Relaxed structures from a DFT study of Ga on Al's site near the interface of amorphous Al2O3 on amorphous InGaZnO4

They can include metastable forms and reference structures, such as a clean host or a free molecule. Learned potentials proposed many of the starting structures, and made any amorphous part.

A periodic cell (Al51Ga21In20O158Zn20, charge -1, net moment 1 μB), relaxed in r2SCAN:
270
Lattice="11 0 0 0 11 0 0 0 25.6374" pbc="T T T"
O 7.581 9.482 0.202
O 0.291 9.912 0.213
Ga 8.297 3.76 0.308
In 2.565 3.947 0.487
O 5.704 7.179 0.641
Zn 6.97 0.257 0.692
Zn 3.562 0.542 0.689
In 9.418 9.088 1.045
Ga 5.687 5.293 1.075
O 8.958 5.338 1.084
In 3.574 7.513 1.079
O 1.387 7.717 1.123
O 5.837 3.224 1.162
In 10.945 6.141 1.18
O 3.833 5.386 1.292
O 3.075 2.207 1.635
O 9.083 2.668 1.594
Zn 10.987 2.887 1.638
O 3.343 9.803 1.577
O 0.399 0.962 1.723
Zn 1.465 9.642 1.836
O 0.933 4.466 2.169
O 5.811 0.288 2.329
O 8.782 10.613 2.426
O 9.638 7.545 2.528
Ga 5.793 2.119 2.569
O 6.386 5.543 2.854
Zn 8.437 5.819 2.957
Ga 10.358 0.299 3.076
O 4.285 7.69 3.084
Ga 2.83 2.029 3.435
Zn 8.853 2.88 3.503
O 0.39 9.726 3.485
In 4.263 9.873 3.483
O 1.043 6.717 3.686
O 7.162 2.086 3.804
O 4.585 2.681 3.883
Zn 4.982 4.694 3.982
Ga 1.326 4.874 3.969
Ga 10.724 7.979 3.974
O 2.887 0.353 4.125
In 7.367 10.92 4.117
O 9.361 4.557 4.242
Zn 2.862 7.12 4.28
In 6.023 7.315 4.295
O 1.613 3.007 4.355
O 6.023 9.38 4.437
O 10.098 1.473 4.464
O 3.195 5.189 4.559
O 7.926 6.885 4.989
Zn 1.591 10.194 5.036
O 2.951 8.838 5.126
Ga 5.689 2.421 5.505
O 6.165 4.223 5.526
O 8.763 10.059 5.452
Zn 0.107 2.971 5.66
O 10.65 8.13 5.775
O 6.54 0.875 5.914
O 0.839 4.923 5.891
In 8.281 4.976 5.962
O 5.044 6.829 6.127
In 2.775 4.071 6.396
In 9.757 0.555 6.461
O 4.112 2.34 6.586
In 8.647 8.239 6.581
O 0.82 10.761 6.732
Zn 0.274 6.541 6.753
In 3.862 8.299 6.944
O 9.689 2.651 7.001
Zn 2.701 0.942 7.109
O 1.468 2.543 7.177
O 4.113 10.41 7.322
Zn 5.643 5.405 7.372
O 9.39 6.306 7.389
O 1.732 7.688 7.619
In 6.321 10.828 7.663
O 7.404 4.444 7.795
O 7.018 8.823 7.797
Ga 0.797 9.3 7.896
O 3.991 4.524 8.041
O 8.407 0.426 8.11
In 8.063 2.56 8.492
Ga 4.392 2.721 8.544
O 6.052 1.875 8.626
O 10.101 9.051 8.632
In 0.228 3.064 8.802
Zn 8.516 5.527 9.023
O 3.292 1.196 9.132
O 4.174 8.335 9.06
Ga 3.844 10.235 9.229
O 5.926 6.123 9.272
O 1.927 9.779 9.358
O 10.898 1.149 9.587
O 9.411 3.813 9.634
Zn 2.252 7.616 9.586
In 6.296 8.161 9.661
O 5.653 10.407 9.843
In 9.317 10.899 9.947
O 1.716 3.887 9.992
Zn 1.598 0.529 10.127
Ga 9.987 7.899 10.147
O 8.318 7.064 10.242
Ga 4.697 5.281 10.33
O 4.563 3.41 10.377
O 0.497 6.926 10.382
Zn 6.083 1.293 10.549
O 8.039 1.494 10.577
O 3.205 6.406 10.768
Ga 2.898 2.977 11.165
O 9.753 9.375 11.307
In 1.264 5.334 11.574
O 2.179 1.388 11.716
In 9.187 2.833 11.674
O 3.391 9.352 11.836
O 5.443 5.919 12.018
Zn 7.535 6.263 11.963
Ga 4.227 7.503 11.985
O 5.896 8.479 11.977
O 10.955 3.696 12.171
O 5.224 1.23 12.255
Zn 5.03 10.327 12.347
O 8.142 4.519 12.404
O 2.868 4.205 12.51
O 10.138 1.118 12.806
Ga 0.964 1.283 13.077
Ga 9.786 8.937 13.1
O 8.309 7.733 13.224
Ga 2.293 9.121 13.322
Zn 4.363 4.878 13.418
O 0.548 8.285 13.363
O 3.258 7.34 13.521
Ga 5.942 2.039 13.7
O 0.685 5.548 13.663
O 7.794 2.188 13.811
Ga 6.701 8.433 13.769
Al 0.023 3.967 13.92
O 1.538 10.758 13.93
O 5.888 3.847 14.037
Al 7.78 4.057 14.064
O 6.274 10.19 14.064
O 1.016 2.585 14.353
O 9.498 9.924 14.603
Ga 0.677 6.991 14.7
In 9.318 1.053 14.797
O 9.493 3.841 14.844
O 7.487 5.573 15.042
O 3.116 9.224 15.111
O 5.732 7.602 15.217
O 4.148 5.681 15.345
Al 3.691 7.508 15.325
O 5.338 1.442 15.388
O 10.181 7.246 15.707
Al 1.956 10.435 15.663
Al 6.207 10.921 15.667
Al 5.848 5.652 15.813
O 3.092 3.387 15.856
O 2.045 6.779 15.857
Al 1.413 2.523 16.113
Al 2.513 5.037 16.134
Al 8.608 6.496 16.109
Al 9.811 8.991 16.098
O 7.848 0.278 16.237
O 2.257 0.997 16.319
O 10.548 1.868 16.449
Al 4.612 2.738 16.43
O 0.722 4.262 16.36
O 8.155 8.268 16.359
O 0.471 9.671 16.38
Al 9.861 3.573 16.676
O 5.757 4.084 16.792
O 5.53 9.762 16.795
Al 6.482 8.212 16.932
O 8.083 2.775 17.226
O 8.926 5.114 17.209
O 6.683 6.383 17.347
O 4.025 7.672 17.313
Al 7.296 4.279 17.633
O 2.733 10.157 17.706
Al 7.911 1.129 17.783
O 4.306 1.912 17.943
O 2.624 5.202 17.904
Al 4.205 9.324 17.863
O 1.547 2.537 18.109
Al 0.99 9.576 18.089
Al 2.641 1.041 18.164
Al 2.764 6.886 18.325
O 10.297 3.479 18.526
Al 1.145 4.313 18.515
O 10.182 9.081 18.546
O 1.387 7.942 18.561
O 6.496 0.519 18.657
Al 10.896 1.782 18.696
O 6.736 8.488 18.715
O 9.333 0.797 18.768
O 0.11 5.744 18.837
O 0.866 0.184 18.859
Al 7.205 6.776 19.141
Al 9.466 5.03 19.208
O 7.465 4.724 19.335
O 8.942 6.822 19.324
Al 10.702 7.421 19.255
Al 5.125 1.494 19.485
O 4.56 9.347 19.644
Al 9.489 10.283 19.664
Al 6.39 9.956 19.8
O 3.345 0.87 19.905
O 3.46 6.765 19.956
O 1.839 4.262 20.308
O 5.949 6.378 20.339
O 0.437 1.894 20.488
O 5.994 2.789 20.453
O 8.001 10.158 20.517
Al 0.977 0.181 20.742
Al 4.851 7.756 20.75
Al 6.151 4.613 20.779
O 5.58 0.34 20.89
O 9.777 4.705 20.94
O 2.067 9.742 20.85
Al 2.939 5.465 21.021
O 0.117 7.456 20.984
Al 3.758 10.45 20.968
O 10.447 10.348 21.097
Al 1.301 3.021 21.452
O 6.214 8.762 21.464
O 4.368 4.56 21.605
Al 6.601 1.651 21.824
Al 0.07 5.771 21.808
Al 1.67 8.158 21.767
O 3.628 8.268 22.011
Al 7.594 9.608 22.147
O 8.267 2.335 22.246
O 1.844 6.277 22.151
O 7.188 4.852 22.292
Al 8.871 4.194 22.384
O 2.688 2.455 22.479
O 1.012 0.433 22.555
O 0.454 3.987 22.635
O 3.874 10.937 22.769
Al 4.138 3.371 22.903
Al 10.612 10.225 22.887
O 6.988 0.096 23.013
O 9.062 9.07 23.001
O 5.61 2.404 23.119
O 9.791 5.938 23.082
Al 2.476 0.864 23.312
O 0.762 8.827 23.269
O 5.025 6.428 23.571
Al 4.15 7.9 23.634
Al 6.579 5.753 23.702
Al 9.282 7.453 23.767
Al 5.353 10.823 23.755
Al 8.711 1.727 23.871
O 9.999 0.531 24.184
O 9.315 3.546 24.191
O 7.58 7.157 24.187
O 5.365 9.114 24.249
Al 0.099 3.947 24.327
O 4.051 3.476 24.669
O 2.832 8.036 24.759
O 2.161 0.555 24.974
Al 5.711 2.647 25.014
Al 1.048 8.38 25.009
O 6.69 4.599 25.083
O 5.201 0.815 25.227
O 7.505 1.956 25.173
O 0.988 5.162 25.21
O 10.266 7.659 25.23
Al 6.566 8.219 25.202
O 0.582 2.583 25.333
Al 0.45 0.748 25.497

A periodic cell (Al51Ga21In20O158Zn20), relaxed in r2SCAN:
270
Lattice="11 0 0 0 11 0 0 0 25.6374" pbc="T T T"
O 7.583 9.473 0.224
O 0.287 9.908 0.243
Ga 8.304 3.748 0.32
In 2.576 3.94 0.497
Zn 6.947 0.244 0.679
Zn 3.558 0.531 0.682
O 5.716 7.179 0.667
Ga 5.698 5.292 1.085
O 8.972 5.324 1.103
In 3.584 7.505 1.082
O 1.395 7.71 1.134
In 9.419 9.079 1.059
O 5.852 3.217 1.179
In 10.954 6.135 1.175
O 3.843 5.378 1.314
O 3.085 2.194 1.641
O 9.087 2.657 1.614
Zn 10.991 2.881 1.645
O 3.352 9.798 1.59
O 0.41 0.959 1.745
Zn 1.475 9.631 1.846
O 0.934 4.461 2.183
O 5.827 0.274 2.345
O 9.649 7.533 2.542
O 8.805 10.585 2.472
Ga 5.81 2.104 2.578
O 6.397 5.541 2.873
Zn 8.451 5.802 2.965
Ga 10.378 0.289 3.099
O 4.302 7.685 3.093
Ga 2.847 2.013 3.438
Zn 8.86 2.865 3.518
O 0.41 9.714 3.502
In 4.284 9.866 3.485
O 1.059 6.707 3.708
O 7.171 2.068 3.827
O 4.6 2.667 3.892
Zn 4.994 4.678 3.986
Ga 1.342 4.862 3.975
Ga 10.74 7.969 3.981
O 2.908 0.342 4.142
In 7.39 10.905 4.14
O 9.353 4.54 4.266
Zn 2.88 7.108 4.281
In 6.037 7.307 4.302
O 1.635 2.993 4.364
O 10.11 1.454 4.496
O 6.038 9.371 4.453
O 3.209 5.175 4.566
O 7.931 6.883 5.015
Zn 1.613 10.178 5.042
O 2.969 8.823 5.134
Ga 5.709 2.402 5.512
O 6.174 4.209 5.539
O 8.773 10.053 5.497
Zn 0.117 2.944 5.662
O 10.657 8.109 5.78
O 6.574 0.868 5.942
O 0.848 4.896 5.897
In 8.277 4.974 5.975
O 5.056 6.811 6.13
In 2.787 4.032 6.383
In 9.773 0.537 6.508
O 4.131 2.311 6.587
In 8.671 8.228 6.614
Zn 0.286 6.519 6.746
O 0.831 10.735 6.731
In 3.877 8.279 6.948
O 9.707 2.627 7.026
Zn 2.726 0.915 7.11
O 1.482 2.512 7.176
O 4.135 10.383 7.321
Zn 5.642 5.381 7.381
O 9.404 6.283 7.396
O 1.744 7.665 7.612
In 6.342 10.809 7.679
O 7.42 4.427 7.807
O 7.027 8.797 7.806
Ga 0.805 9.274 7.894
O 3.987 4.497 8.029
O 8.421 0.406 8.154
In 8.074 2.549 8.521
O 6.062 1.869 8.641
Ga 4.397 2.703 8.553
O 10.105 9.024 8.607
In 0.237 3.039 8.799
Zn 8.534 5.506 9.038
O 3.314 1.159 9.119
O 4.185 8.31 9.058
Ga 3.862 10.205 9.231
O 5.916 6.099 9.271
O 1.939 9.747 9.348
O 10.931 1.096 9.511
Zn 2.245 7.583 9.583
O 9.437 3.801 9.65
In 6.298 8.132 9.667
O 5.683 10.383 9.822
O 1.693 3.878 10.003
In 9.335 10.931 10.011
Zn 1.625 0.505 10.105
Ga 9.98 7.891 10.131
O 8.31 7.057 10.229
Ga 4.688 5.27 10.343
O 4.538 3.403 10.378
O 0.476 6.899 10.359
Zn 6.091 1.27 10.555
O 8.045 1.518 10.586
O 3.195 6.391 10.768
Ga 2.881 2.982 11.186
O 9.729 9.36 11.29
In 1.207 5.306 11.587
O 2.175 1.375 11.688
In 9.192 2.842 11.728
O 3.4 9.347 11.813
O 5.435 5.911 12.019
Zn 7.534 6.276 11.976
Ga 4.224 7.492 11.977
O 5.902 8.464 11.961
O 5.214 1.215 12.241
O 10.972 3.643 12.262
O 8.131 4.533 12.396
Zn 5.019 10.314 12.374
O 2.845 4.208 12.528
O 10.114 1.036 12.739
Ga 0.934 1.253 13.026
Ga 9.787 8.957 13.1
O 8.311 7.747 13.217
O 0.542 8.3 13.337
Ga 2.298 9.117 13.305
Zn 4.355 4.871 13.426
O 3.253 7.346 13.51
O 0.606 5.583 13.617
Ga 5.938 2.03 13.683
O 7.793 2.175 13.748
Ga 6.701 8.429 13.771
O 1.549 10.748 13.898
O 5.886 3.836 14.028
Al 0.078 3.973 14.057
Al 7.768 4.055 14.054
O 6.262 10.184 14.058
O 0.992 2.483 14.342
O 9.498 9.937 14.607
Ga 0.666 7.006 14.678
In 9.322 1.069 14.776
O 9.451 3.775 14.841
O 7.488 5.578 15.032
O 3.126 9.228 15.1
O 5.731 7.6 15.213
O 4.143 5.682 15.334
Al 3.683 7.509 15.319
O 5.337 1.443 15.373
Al 1.96 10.438 15.635
O 10.18 7.259 15.703
Al 6.202 10.921 15.663
O 3.093 3.386 15.832
Al 5.845 5.663 15.806
O 2.036 6.781 15.828
Al 1.425 2.509 16.084
O 0.692 4.261 16.077
Al 2.483 5.031 16.097
Al 8.608 6.506 16.1
Al 9.816 9.002 16.104
O 7.842 0.304 16.219
O 2.268 0.989 16.315
Al 4.615 2.745 16.414
O 8.153 8.28 16.351
O 0.482 9.675 16.365
O 10.55 1.864 16.483
Al 9.835 3.566 16.665
O 5.759 4.092 16.781
O 5.532 9.759 16.793
Al 6.488 8.215 16.933
O 8.086 2.79 17.242
O 8.936 5.125 17.199
O 6.689 6.385 17.344
O 4.012 7.661 17.308
Al 7.294 4.3 17.63
O 2.744 10.159 17.714
Al 7.907 1.136 17.776
O 4.313 1.925 17.933
O 2.552 5.191 17.872
Al 4.205 9.313 17.861
O 1.555 2.574 18.064
Al 1.002 9.584 18.073
Al 2.65 1.048 18.15
Al 2.747 6.872 18.316
O 10.332 3.507 18.499
O 10.186 9.093 18.531
Al 10.894 1.782 18.634
Al 1.17 4.297 18.644
O 1.386 7.948 18.557
O 6.495 0.523 18.653
O 6.734 8.489 18.716
O 0.876 0.2 18.834
O 9.33 0.804 18.761
O 0.133 5.743 18.883
Al 7.211 6.78 19.144
Al 9.471 5.042 19.204
O 7.473 4.739 19.334
O 8.952 6.832 19.311
Al 10.709 7.434 19.258
Al 5.131 1.509 19.478
O 4.559 9.349 19.646
Al 9.487 10.291 19.655
Al 6.389 9.962 19.798
O 3.346 0.892 19.897
O 3.46 6.743 19.943
O 5.954 6.385 20.346
O 0.451 1.913 20.449
O 1.879 4.24 20.352
O 6 2.8 20.458
O 8.002 10.158 20.514
Al 0.979 0.198 20.72
Al 4.848 7.76 20.742
Al 6.162 4.622 20.79
O 5.579 0.351 20.887
O 9.776 4.712 20.938
O 2.076 9.758 20.857
O 0.114 7.478 20.992
Al 3.764 10.475 20.954
Al 2.954 5.474 21.055
O 10.453 10.359 21.084
Al 1.299 2.995 21.482
O 6.206 8.77 21.469
O 4.383 4.572 21.635
Al 6.606 1.657 21.826
Al 0.061 5.785 21.807
Al 1.671 8.17 21.772
O 3.62 8.233 22.014
Al 7.596 9.608 22.144
O 1.828 6.276 22.157
O 8.275 2.337 22.256
O 7.198 4.852 22.304
Al 8.885 4.192 22.39
O 1.004 0.469 22.538
O 2.696 2.456 22.506
O 0.429 3.968 22.641
O 3.874 10.93 22.766
Al 4.149 3.371 22.92
Al 10.615 10.237 22.875
O 6.993 0.096 23.014
O 9.067 9.073 22.998
O 5.618 2.401 23.131
O 9.793 5.94 23.088
Al 2.475 0.853 23.313
O 0.772 8.852 23.278
O 5.034 6.427 23.616
Al 4.153 7.897 23.64
Al 6.589 5.75 23.716
Al 5.355 10.82 23.748
Al 9.286 7.458 23.77
Al 8.713 1.721 23.879
O 10.006 0.527 24.193
O 9.317 3.541 24.214
O 7.588 7.157 24.2
Al 0.103 3.933 24.338
O 5.367 9.114 24.257
O 4.065 3.473 24.689
O 2.836 8.038 24.77
O 2.154 0.531 24.973
Al 5.72 2.642 25.025
Al 1.052 8.387 25.016
O 6.701 4.598 25.103
O 5.202 0.807 25.232
O 7.509 1.946 25.186
O 0.999 5.148 25.219
O 10.273 7.658 25.236
Al 6.566 8.213 25.209
O 0.59 2.573 25.35
Al 0.448 0.739 25.51

A periodic cell (Al51Ga21In20O158Zn20), relaxed in HSE06:
270
Lattice="11 0 0 0 11 0 0 0 25.6374" pbc="T T T"
O 7.577 9.463 0.214
O 0.26 9.902 0.224
Ga 8.302 3.752 0.301
In 2.584 3.951 0.484
Zn 6.909 0.225 0.646
O 5.698 7.194 0.637
Zn 3.541 0.544 0.662
In 9.405 9.068 1.045
Ga 5.686 5.31 1.065
O 8.98 5.326 1.075
In 10.954 6.129 1.144
In 3.576 7.518 1.057
O 1.388 7.705 1.106
O 5.837 3.221 1.168
O 3.834 5.398 1.276
O 3.054 2.208 1.63
O 9.08 2.682 1.61
Zn 10.99 2.88 1.612
O 3.338 9.805 1.574
O 0.385 0.949 1.719
Zn 1.46 9.637 1.815
O 0.919 4.468 2.178
O 5.808 0.283 2.313
O 9.657 7.527 2.516
O 8.807 10.554 2.483
Ga 5.815 2.102 2.562
O 6.379 5.565 2.853
Zn 8.441 5.794 2.93
Ga 10.372 0.282 3.084
O 4.293 7.699 3.066
Ga 2.849 2.017 3.429
Zn 8.854 2.853 3.518
O 0.413 9.715 3.486
In 4.273 9.874 3.454
O 1.071 6.71 3.699
O 7.167 2.041 3.811
O 4.606 2.659 3.875
Ga 10.75 7.966 3.946
Zn 5.003 4.668 3.979
Ga 1.357 4.867 3.961
O 2.905 0.34 4.116
In 7.385 10.901 4.131
O 9.299 4.546 4.262
Zn 2.888 7.111 4.264
In 6.013 7.326 4.284
O 1.646 3.001 4.361
O 6.029 9.382 4.396
O 10.118 1.448 4.482
O 3.216 5.174 4.56
O 7.89 6.902 5.009
Zn 1.614 10.172 5.03
O 2.975 8.824 5.126
Ga 5.701 2.397 5.504
O 6.173 4.198 5.526
O 8.748 10.07 5.508
Zn 0.13 2.957 5.671
O 10.624 8.108 5.738
O 6.566 0.867 5.935
O 0.859 4.909 5.88
In 8.241 5.007 5.954
O 5.055 6.837 6.121
In 2.789 4.033 6.369
In 9.773 0.538 6.491
O 4.135 2.319 6.581
In 8.653 8.228 6.572
Zn 0.28 6.541 6.718
O 0.825 10.734 6.724
In 3.869 8.296 6.934
O 9.732 2.599 7.034
Zn 2.74 0.938 7.117
O 1.492 2.535 7.186
O 4.153 10.392 7.299
Zn 5.631 5.399 7.389
O 9.392 6.307 7.365
O 1.732 7.696 7.612
In 6.372 10.82 7.672
O 7.431 4.438 7.787
O 7.059 8.815 7.812
Ga 0.821 9.309 7.923
O 3.987 4.494 7.997
O 8.438 0.425 8.15
In 8.09 2.562 8.511
Ga 4.415 2.72 8.554
O 6.084 1.891 8.652
O 10.136 9.062 8.655
In 0.246 3.021 8.812
Zn 8.563 5.516 9.013
O 4.2 8.327 9.028
O 3.337 1.17 9.114
Ga 3.889 10.222 9.191
O 5.913 6.113 9.282
O 1.979 9.771 9.352
O 10.967 1.097 9.551
O 9.445 3.796 9.634
Zn 2.255 7.594 9.582
In 6.296 8.139 9.648
O 5.701 10.385 9.79
O 1.668 3.898 10.015
In 9.365 10.93 9.986
Zn 1.669 0.513 10.141
O 8.328 7.058 10.228
Ga 9.986 7.912 10.158
O 4.518 3.438 10.368
Ga 4.702 5.296 10.379
O 0.484 6.923 10.391
Zn 6.139 1.245 10.556
O 8.091 1.51 10.589
O 3.219 6.431 10.774
Ga 2.87 3.021 11.184
O 9.722 9.382 11.311
In 1.196 5.324 11.602
O 2.183 1.417 11.716
In 9.199 2.844 11.741
O 3.392 9.361 11.865
O 5.444 5.932 12.039
Zn 7.551 6.277 11.98
Ga 4.223 7.518 11.999
O 5.894 8.482 11.963
O 5.265 1.221 12.246
O 10.955 3.68 12.267
O 8.128 4.523 12.406
Zn 5 10.333 12.419
O 2.851 4.257 12.511
O 10.135 1.083 12.8
Ga 0.957 1.272 13.068
Ga 9.779 8.964 13.117
O 8.3 7.763 13.22
Ga 2.289 9.117 13.345
Zn 4.356 4.892 13.441
O 0.533 8.312 13.378
O 3.262 7.352 13.534
O 0.618 5.593 13.638
Ga 5.949 2.043 13.702
O 7.798 2.188 13.784
Ga 6.69 8.435 13.775
O 1.556 10.76 13.929
O 5.888 3.846 14.041
Al 0.072 3.987 14.056
Al 7.774 4.062 14.069
O 6.248 10.183 14.082
O 1.026 2.533 14.352
O 9.487 9.945 14.62
Ga 0.655 7.005 14.708
In 9.315 1.073 14.799
O 9.46 3.804 14.853
O 7.488 5.58 15.048
O 3.109 9.223 15.127
O 5.732 7.601 15.223
Al 3.679 7.508 15.339
O 5.334 1.45 15.383
O 4.143 5.686 15.356
O 10.161 7.263 15.714
Al 1.954 10.441 15.667
Al 6.196 10.929 15.68
Al 5.846 5.659 15.816
O 2.034 6.777 15.847
O 3.095 3.394 15.857
Al 1.422 2.525 16.1
O 0.695 4.271 16.126
Al 2.485 5.035 16.122
Al 8.59 6.514 16.128
Al 9.805 9.003 16.108
O 7.833 0.315 16.23
O 2.256 1 16.328
Al 4.614 2.749 16.429
O 8.145 8.288 16.371
O 0.467 9.678 16.379
O 10.545 1.876 16.47
Al 9.842 3.576 16.672
O 5.761 4.093 16.793
O 5.525 9.763 16.803
Al 6.475 8.216 16.939
O 8.934 5.128 17.214
O 8.089 2.797 17.253
O 6.695 6.386 17.346
O 4.008 7.666 17.316
Al 7.296 4.303 17.635
O 2.729 10.161 17.707
Al 7.904 1.145 17.785
O 4.306 1.924 17.941
O 2.551 5.199 17.891
Al 4.193 9.32 17.861
O 1.547 2.576 18.076
Al 0.989 9.585 18.084
Al 2.641 1.053 18.157
Al 2.739 6.88 18.32
O 10.33 3.511 18.506
O 10.182 9.095 18.543
Al 10.893 1.789 18.645
Al 1.156 4.305 18.635
O 1.377 7.952 18.565
O 6.492 0.53 18.658
O 6.71 8.481 18.722
O 0.868 0.203 18.839
O 9.331 0.809 18.757
O 0.123 5.749 18.886
Al 7.203 6.777 19.148
Al 9.464 5.05 19.203
O 7.46 4.746 19.337
O 8.943 6.835 19.31
Al 10.698 7.437 19.264
Al 5.123 1.506 19.481
O 4.547 9.357 19.642
Al 9.484 10.299 19.652
Al 6.378 9.963 19.797
O 3.342 0.887 19.895
O 3.46 6.75 19.942
O 1.869 4.249 20.348
O 5.949 6.387 20.352
O 0.449 1.914 20.451
O 5.987 2.804 20.457
O 7.996 10.158 20.5
Al 0.969 0.2 20.722
Al 4.845 7.767 20.734
Al 6.151 4.625 20.791
O 5.574 0.356 20.887
O 9.765 4.715 20.935
O 2.06 9.76 20.853
Al 3.749 10.469 20.949
Al 2.947 5.48 21.047
O 0.103 7.478 20.992
O 10.441 10.368 21.083
Al 1.295 3.004 21.473
O 6.199 8.786 21.454
O 4.37 4.573 21.634
Al 6.599 1.667 21.816
Al 0.055 5.783 21.797
Al 1.658 8.171 21.764
O 3.614 8.249 22
O 1.821 6.285 22.143
Al 7.59 9.619 22.13
O 8.262 2.348 22.246
O 7.186 4.855 22.303
Al 8.874 4.205 22.386
O 0.992 0.466 22.534
O 2.683 2.458 22.503
O 0.427 3.978 22.629
O 3.859 10.938 22.753
Al 4.14 3.365 22.909
Al 10.602 10.237 22.868
O 6.994 0.107 23.001
O 9.055 9.075 22.983
O 5.605 2.394 23.122
O 9.785 5.941 23.076
Al 2.459 0.853 23.302
O 0.758 8.851 23.267
O 5.036 6.457 23.6
Al 4.148 7.92 23.625
Al 6.579 5.76 23.709
Al 5.349 10.841 23.717
Al 9.281 7.461 23.752
Al 8.697 1.725 23.862
O 9.985 0.527 24.173
O 9.309 3.545 24.197
O 7.584 7.162 24.183
O 5.366 9.136 24.234
Al 0.097 3.921 24.321
O 4.06 3.476 24.675
O 2.831 8.053 24.755
O 2.134 0.527 24.959
Al 5.712 2.646 25.016
Al 1.04 8.391 25
O 6.691 4.614 25.101
O 5.19 0.812 25.209
O 7.5 1.958 25.171
O 0.999 5.119 25.214
O 10.266 7.656 25.218
Al 6.556 8.218 25.179
O 0.564 2.558 25.325
Al 0.426 0.734 25.487
